Relaxed surfaces of WZnAl2 (I4/mmm)

Miller indices refer to the conventional cell with roughly a = 3.8 Å, c = 8.3 Å. A slab's termination, or an adsorbate's site, needn't be the most stable one. Unless it was free, the lattice is the bulk crystal's, which may come from another functional.

A (112) slab with CO added as an adsorbate (Al16COW8Zn8), relaxed in RPBE with the first 16 atoms held:
34
Lattice="4.9714 5.3986 0 -4.9714 5.3986 0 0 0 21.5403" pbc="T T F"
Zn -3.421 5.399 5.831
Zn 1.551 5.399 5.831
Al -0.994 1.403 6.119
Al -0.994 3.996 6.119
Al -0.994 6.801 6.119
Al -0.994 9.395 6.119
W 1.462 2.699 6.275
W 1.462 8.098 6.275
W 0.001 0 8.322
W 0.001 5.399 8.322
Zn -0.047 2.699 8.44
Al -2.505 4.053 8.37
Al 2.467 4.053 8.37
Al -2.505 6.744 8.37
Al 2.467 6.744 8.37
Zn -0.047 8.098 8.44
Zn -1.411 5.398 10.593
Zn 3.547 5.398 10.587
Al 1.023 1.368 10.67
W -1.47 2.711 10.73
Al 1.046 4.049 10.66
Al 1.046 6.747 10.66
W -1.47 8.084 10.73
Al 1.022 9.428 10.67
W -2.876 5.398 12.822
W 2.065 5.398 12.76
Al -0.468 1.284 12.916
Al -0.428 4.105 12.925
Al -0.428 6.69 12.924
Al -0.468 9.511 12.917
Zn 1.96 2.709 13.218
Zn 1.959 8.088 13.217
C -2.838 5.403 14.832
O -2.82 5.407 16.003
